Relaxed point defects in KNbO3 (R3m)

Each is one defect in a periodic cell, named by the atoms that it adds and removes. Nearby atoms may have rearranged, and its site needn't be the most stable one. Unless it was free, the lattice is the bulk crystal's, which may come from another functional.

One K vacancy (K11Nb12O36, charge +1), loosely relaxed in r2SCAN:
59
Lattice="-5.6803 6.559 -4.6568 2.8401 8.1988 4.6568 5.6803 6.559 -4.6568" pbc="T T T"
O 1.487 12.301 -7.03
Nb 0.053 13.067 -5.863
Nb -2.862 8.17 -5.749
O 1.44 9.026 -4.766
O 4.233 9.092 -4.799
O -0.011 11.483 -4.752
O 1.43 13.946 -4.753
O 2.891 16.415 -4.765
O -1.439 8.988 -4.708
K -2.798 11.442 -4.726
K 2.862 11.479 -4.677
K 0.031 16.394 -4.702
O 1.512 18.925 -4.744
O 2.961 19.261 -4.603
Nb 5.585 9.726 -3.555
Nb 0.155 9.757 -3.555
Nb 2.812 14.745 -3.465
Nb 2.824 4.938 -3.398
Nb -2.702 4.987 -3.396
O -1.362 5.723 -2.398
O 4.259 5.731 -2.395
O 1.436 5.751 -2.409
K -2.822 8.166 -2.373
O 0.008 8.196 -2.435
K 2.878 8.178 -2.369
O 5.677 8.206 -2.429
O 1.463 10.645 -2.434
O 4.268 10.646 -2.427
K 0.055 13.106 -2.409
O 2.86 13.128 -2.429
K 5.715 13.087 -2.355
O -1.368 15.583 -2.441
O 1.444 15.574 -2.402
O 4.279 15.568 -2.421
O -1.321 10.71 -2.344
K 2.842 17.99 -2.335
Nb -2.842 11.292 -1.391
Nb 5.768 16.259 -1.253
Nb 2.879 11.453 -1.138
Nb 0.062 6.598 -1.044
O 1.435 2.464 -0.082
O 0.049 4.939 -0.085
O -1.396 7.379 -0.087
O 1.451 7.429 -0.092
O 4.296 7.408 -0.109
K 0.054 9.811 -0.058
O 2.862 9.866 -0.091
O 1.373 12.288 -0.125
O 4.335 12.294 -0.112
O -0.035 14.678 -0.12
K 2.875 14.748 -0.055
O 5.657 14.783 -0.094
Nb 2.977 8.141 1.192
O 2.872 6.499 2.108
O -0.071 11.482 2.105
O 1.399 4.075 2.225
O 1.443 9.019 2.218
O 5.681 11.479 2.245
K 2.875 11.441 2.293

One K vacancy (K11Nb12O36, charge +3), loosely relaxed in r2SCAN:
59
Lattice="-5.6803 6.559 -4.6568 2.8401 8.1988 4.6568 5.6803 6.559 -4.6568" pbc="T T T"
O 1.451 12.285 -7.083
Nb 0.05 13.029 -5.949
Nb -2.814 8.151 -5.766
O 1.447 9.011 -4.761
O 4.228 9.068 -4.771
O 0.021 11.489 -4.753
O 1.454 13.961 -4.76
O -1.419 8.995 -4.716
K -2.791 11.45 -4.731
K 2.859 11.469 -4.702
K 0.038 16.385 -4.724
O 2.926 16.502 -4.705
O 1.488 18.897 -4.705
O 2.796 19.403 -4.666
Nb 0.162 9.743 -3.565
Nb 5.599 9.69 -3.634
Nb 2.777 14.724 -3.508
Nb -2.631 4.954 -3.419
Nb 2.739 4.978 -3.403
O -1.354 5.729 -2.38
O 4.247 5.733 -2.386
O 1.407 5.759 -2.368
K -2.817 8.148 -2.387
O 0.035 8.195 -2.409
K 2.884 8.177 -2.371
O 5.677 8.22 -2.397
O 1.469 10.649 -2.425
O -1.328 10.674 -2.383
O 4.28 10.661 -2.399
O -2.755 13.09 -2.424
K 0.062 13.095 -2.421
O 2.857 13.141 -2.406
K 5.715 13.082 -2.359
O 1.433 15.583 -2.399
O 4.285 15.555 -2.409
K 2.85 17.986 -2.345
Nb -2.828 11.263 -1.446
Nb 5.736 16.238 -1.296
Nb 2.918 11.421 -1.211
Nb 0.052 6.611 -1.015
O 1.434 2.471 -0.088
O 0.025 4.936 -0.052
O -1.401 7.402 -0.072
O 4.289 7.378 -0.071
K 0.065 9.817 -0.061
O 2.869 9.86 -0.072
O 1.351 12.292 -0.111
O 4.312 12.301 -0.082
O -0.038 14.702 -0.105
K 2.868 14.742 -0.07
O 5.659 14.752 -0.082
O 1.46 7.391 -0.037
Nb 2.999 8.187 1.174
O -0.072 11.485 2.149
O 1.432 4.065 2.213
O 1.446 9.021 2.229
O 4.317 9.044 2.219
O 5.682 11.494 2.232
K 2.869 11.433 2.284

One K vacancy (K11Nb12O36, charge +2, atomic moments summing to 0.9 μB), loosely relaxed in r2SCAN:
59
Lattice="-5.6803 6.559 -4.6568 2.8401 8.1988 4.6568 5.6803 6.559 -4.6568" pbc="T T T"
O 1.456 12.282 -7.071
Nb 0.053 13.005 -5.948
Nb -2.822 8.139 -5.772
O 1.449 9.004 -4.754
O 4.221 9.077 -4.779
O 1.453 13.975 -4.761
O -1.432 8.984 -4.714
K -2.789 11.45 -4.733
O 0.014 11.49 -4.749
K 2.862 11.463 -4.702
K 0.038 16.379 -4.726
O 2.923 16.545 -4.702
O 1.552 18.961 -4.699
O 2.827 19.44 -4.605
Nb 0.177 9.727 -3.568
Nb 5.607 9.66 -3.637
Nb 2.773 14.716 -3.507
Nb -2.628 4.945 -3.423
Nb 2.724 4.965 -3.386
O -1.352 5.729 -2.382
O 4.244 5.743 -2.377
O 1.398 5.762 -2.366
K -2.816 8.14 -2.387
O 0.018 8.194 -2.416
K 2.886 8.173 -2.368
O 5.675 8.223 -2.407
O 1.462 10.644 -2.425
O -1.333 10.672 -2.386
O 4.273 10.663 -2.4
O -2.781 13.081 -2.427
K 0.063 13.084 -2.427
O 2.85 13.146 -2.416
K 5.708 13.077 -2.363
O 1.428 15.582 -2.397
O 4.282 15.557 -2.405
K 2.854 17.968 -2.318
Nb -2.822 11.272 -1.47
Nb 5.743 16.215 -1.302
Nb 2.93 11.403 -1.206
Nb 0.047 6.608 -1.008
O 1.431 2.491 -0.094
O -1.41 7.421 -0.075
O 4.292 7.396 -0.074
K 0.06 9.817 -0.061
O 2.855 9.867 -0.068
O 1.352 12.302 -0.117
O 4.322 12.306 -0.089
O -0.064 14.691 -0.113
K 2.871 14.739 -0.068
O 5.678 14.743 -0.084
O 0.017 4.952 -0.047
O 1.453 7.405 -0.048
Nb 3.017 8.148 1.164
O -0.073 11.484 2.139
O 1.425 4.064 2.227
O 1.444 9.016 2.226
O 4.313 9.05 2.216
O 5.708 11.498 2.213
K 2.869 11.426 2.284

One K vacancy (K25Nb26O78, charge -1), loosely relaxed in r2SCAN:
129
Lattice="-2.8401 11.4782 -4.6568 -8.5204 -1.6398 -9.3135 -5.6803 6.559 9.3135" pbc="T T T"
O -9.933 8.98 -11.848
Nb -11.366 9.804 -10.569
O -8.522 3.254 -9.554
O -9.946 5.707 -9.553
O -11.362 8.163 -9.548
K -8.521 8.163 -9.468
O -12.777 10.624 -9.546
O -9.939 10.624 -9.547
Nb -8.537 1.563 -8.232
Nb -11.364 6.527 -8.233
Nb -8.52 11.44 -8.231
O -8.522 -0.024 -7.192
O -9.938 2.425 -7.222
O -7.103 2.426 -7.224
O -11.363 4.88 -7.226
O -9.944 7.341 -7.226
O -7.101 7.344 -7.224
O -8.519 9.8 -7.225
O -12.785 12.27 -7.225
O -9.937 12.265 -7.226
K -8.522 4.877 -7.15
K -11.368 9.803 -7.145
K -5.682 9.8 -7.133
Nb -11.369 3.25 -5.903
Nb -5.705 3.239 -5.912
Nb -8.514 8.162 -5.898
Nb -11.372 13.077 -5.898
O -5.676 1.606 -4.899
O -9.943 4.066 -4.896
O -7.101 4.064 -4.894
O -4.263 4.071 -4.898
O -8.524 6.519 -4.901
O -12.785 8.987 -4.899
O -9.945 8.981 -4.898
O -7.109 8.98 -4.894
O -4.284 8.965 -4.887
O -11.359 11.443 -4.901
O -5.711 11.441 -4.888
O -15.6 13.884 -4.891
O -12.772 13.903 -4.895
K -8.524 1.602 -4.809
K -11.366 6.528 -4.815
K -5.685 6.522 -4.814
K -14.205 11.44 -4.809
K -8.527 11.438 -4.817
Nb -8.537 4.887 -3.565
Nb -2.857 4.872 -3.579
Nb -11.375 9.783 -3.578
Nb -5.649 9.818 -3.573
Nb -14.238 14.733 -3.569
O -4.261 0.785 -2.564
O -8.523 3.248 -2.572
O -2.845 3.25 -2.568
O -12.763 5.719 -2.59
O -9.941 5.707 -2.564
O -7.101 5.709 -2.57
O -4.262 5.712 -2.567
O -11.362 8.165 -2.567
O -5.685 8.168 -2.569
O -12.783 10.623 -2.569
O -9.944 10.626 -2.573
O -7.1 10.625 -2.569
O -14.2 13.09 -2.573
O -8.523 13.085 -2.572
O -12.783 15.547 -2.567
K -11.37 3.243 -2.476
K -5.682 3.239 -2.485
K -14.211 8.157 -2.478
K -8.533 8.163 -2.486
K -2.843 8.168 -2.482
O -4.272 10.619 -2.532
K -11.371 13.08 -2.492
K -5.672 13.078 -2.484
Nb -5.688 6.53 -1.251
Nb -8.524 11.432 -1.26
Nb -2.813 1.575 -1.233
Nb -11.415 6.494 -1.227
Nb -14.211 11.435 -1.248
O -7.097 2.429 -0.244
O -4.255 2.427 -0.239
O -1.434 2.46 -0.233
O -11.332 4.881 -0.236
K -8.527 4.878 -0.155
O -5.681 4.89 -0.244
K -2.843 4.885 -0.162
O -9.95 7.344 -0.239
O -7.103 7.346 -0.238
O -4.265 7.349 -0.24
O -12.776 7.375 -0.23
K -11.372 9.802 -0.162
O -8.524 9.803 -0.244
O -12.784 12.269 -0.243
O -9.941 12.263 -0.241
O -7.106 12.263 -0.243
O -11.357 14.723 -0.24
K -8.519 14.715 -0.165
K -5.687 9.806 -0.15
Nb -5.673 3.236 1.067
Nb -8.547 8.151 1.069
Nb -11.357 13.08 1.079
Nb -5.695 13.086 1.086
O -7.098 4.068 2.089
O -4.263 4.067 2.088
O -8.519 6.526 2.089
O -9.941 8.986 2.089
O -7.107 8.987 2.086
O -4.262 8.981 2.092
O -11.361 11.44 2.087
O -5.683 11.446 2.087
O -9.945 13.905 2.086
O -7.104 13.907 2.091
O -8.521 16.345 2.072
K -11.379 6.514 2.174
K -5.688 6.525 2.176
K -8.526 11.445 2.169
Nb -8.519 4.874 3.402
Nb -5.702 9.788 3.409
Nb -8.527 14.75 3.437
O -2.844 3.243 4.413
O -9.935 5.706 4.419
O -7.098 5.707 4.424
O -4.262 5.709 4.425
O -5.686 8.168 4.421
O -7.104 10.629 4.418
O -8.524 13.095 4.41
K -8.533 8.159 4.494
Nb -5.694 6.51 5.777
O -7.118 7.361 6.733
O -7.104 12.268 6.741
